Relaxed crystal structures

La6Fe9Al5 (I4/mcm), relaxed in r2SCAN:
{"group": "I4/mcm", "cell": {"a": 8.248, "c": 24.347}, "sites": [["La", "8f", 0, 0, 0.108], ["La", "16l", 0.1683, 0.6683, 0.191], ["Fe", "4d", 0, 0.5, 0], ["Fe", "16k", 0.0703, 0.2106, 0], ["Fe", "16l", 0.1765, 0.6765, 0.0546], ["Al", "4a", 0, 0, 0.25], ["Al", "16l", 0.1173, 0.6173, 0.4083]]}
